Relaxed structures: Fm-3m TbAs(100) on P63/mmc InSe(0001)

5 cells of TbAs(100) on 6 of InSe(0001), with [011] along [11-20]; the film is strained by +1.6% and −2.2% in the plane and +0.3% along its normal. The learned potential PET-MAD placed the film on the substrate, for up to three pairs of terminations. DFT then relaxed up to 6 Å on each side of the interface, with the rest of the substrate held and the rest of the film rigid, and the same atoms of each slab alone.

The interface (20 As, 36 In, 36 Se and 20 Tb atoms), relaxed in r2SCAN+rVV10:
112
Lattice="4.0256 0 0 0 20.9178 0 0 0 48" pbc="T T F"
Se 0.006 2.33 6.899
Se 2.019 5.816 6.899
Se 0.006 9.303 6.899
Se 2.019 12.789 6.899
Se 0.006 16.275 6.899
Se 2.019 19.762 6.899
In 2.019 1.17 8.169
In 0.006 4.656 8.169
In 2.019 8.142 8.169
In 0.006 11.629 8.169
In 2.019 15.115 8.169
In 0.006 18.601 8.169
In 2.013 1.162 10.967
In 0 4.648 10.967
In 2.013 8.135 10.967
In 0 11.621 10.967
In 2.013 15.107 10.967
In 0 18.594 10.967
Se 0 2.324 12.234
Se 2.013 5.811 12.234
Se 0 9.297 12.234
Se 2.013 12.783 12.234
Se 0 16.269 12.234
Se 2.013 19.756 12.234
Se 2.013 1.162 15.363
Se 0 4.648 15.363
Se 2.013 8.135 15.363
Se 0 11.621 15.363
Se 2.013 15.107 15.363
Se 0 18.594 15.363
In 0 2.324 16.631
In 2.013 5.811 16.631
In 0 9.297 16.631
In 2.013 12.783 16.631
In 0 16.269 16.631
In 2.013 19.756 16.631
In 0 2.324 19.422
In 2.013 5.811 19.422
In 0 9.297 19.422
In 2.013 12.783 19.422
In 0 16.269 19.422
In 2.013 19.756 19.422
Se 2.013 1.162 20.689
Se 0 4.648 20.689
Se 2.013 8.135 20.689
Se 0 11.621 20.689
Se 2.013 15.107 20.689
Se 0 18.594 20.689
Se 0 2.324 23.819
Se 2.013 5.811 23.819
Se 0 9.297 23.819
Se 2.013 12.783 23.819
Se 0 16.269 23.819
Se 2.013 19.756 23.819
In 0.006 11.624 25.046
In 2.004 1.158 25.109
In 0.009 4.656 25.105
In 2.005 8.148 25.083
In 2.006 15.103 25.055
In 0.009 18.582 25.088
In 0.04 11.658 27.785
In 1.975 15.065 27.807
In 1.996 1.116 27.948
In 0.037 4.691 27.935
In 1.984 8.225 27.87
In 0.038 18.503 27.891
Se 3.975 9.391 29.139
Se 2.067 12.764 29.079
Se 3.971 16.16 29.136
Se 3.982 2.339 29.216
Se 2.077 5.914 29.189
Se 2.075 19.669 29.197
As 1.067 0.299 32.324
As 1.065 4.449 32.327
As 1.097 8.624 32.34
As 1.05 12.836 32.346
As 1.095 17.045 32.334
Tb 3.102 2.375 32.406
Tb 3.072 6.534 32.413
Tb 3.095 10.726 32.427
Tb 3.099 14.945 32.424
Tb 3.071 19.134 32.412
Tb 1.074 0.29 35.248
Tb 1.074 4.46 35.248
Tb 1.078 17.028 35.25
As 3.088 2.375 35.274
As 3.088 6.55 35.271
Tb 1.077 8.64 35.252
As 3.089 10.738 35.271
Tb 1.075 12.835 35.255
As 3.09 14.932 35.27
As 3.088 19.118 35.271
As 1.075 0.284 38.155
Tb 3.089 2.375 38.185
As 1.075 4.467 38.155
Tb 3.089 6.559 38.185
As 1.075 8.651 38.155
Tb 3.089 10.742 38.185
As 1.075 12.834 38.155
Tb 3.089 14.926 38.185
As 1.075 17.018 38.155
Tb 3.089 19.109 38.185
Tb 1.075 0.285 40.978
Tb 1.075 4.469 40.978
Tb 1.075 8.653 40.978
Tb 1.075 12.836 40.978
Tb 1.075 17.02 40.978
As 3.089 2.376 41.121
As 3.089 6.56 41.121
As 3.089 10.743 41.121
As 3.089 14.927 41.121
As 3.089 19.111 41.121

The strained slab of Fm-3m TbAs(100) alone (20 As and 20 Tb atoms), relaxed in r2SCAN+rVV10:
40
Lattice="4.0256 0 0 0 20.9178 0 0 0 22.4" pbc="T T F"
As 1.081 0.284 6.798
As 1.081 4.468 6.798
As 1.081 8.651 6.798
As 1.081 12.835 6.798
As 1.081 17.018 6.798
Tb 3.092 2.377 6.944
Tb 3.092 6.56 6.944
Tb 3.092 10.744 6.944
Tb 3.092 14.927 6.944
Tb 3.092 19.111 6.944
Tb 1.081 0.282 9.731
Tb 1.081 4.466 9.731
Tb 1.081 8.65 9.731
Tb 1.081 12.833 9.731
Tb 1.081 17.017 9.731
As 3.093 2.375 9.771
As 3.093 6.559 9.771
As 3.093 10.742 9.771
As 3.093 14.926 9.771
As 3.093 19.109 9.771
As 1.081 0.28 12.636
As 1.081 4.464 12.636
As 1.081 8.647 12.636
As 1.081 12.831 12.636
As 1.081 17.015 12.636
Tb 3.096 2.372 12.666
Tb 3.096 6.555 12.666
Tb 3.096 10.739 12.666
Tb 3.096 14.922 12.666
Tb 3.096 19.106 12.666
Tb 1.081 0.282 15.459
Tb 1.081 4.466 15.459
Tb 1.081 8.649 15.459
Tb 1.081 12.833 15.459
Tb 1.081 17.016 15.459
As 3.096 2.373 15.602
As 3.096 6.556 15.602
As 3.096 10.74 15.602
As 3.096 14.924 15.602
As 3.096 19.107 15.602
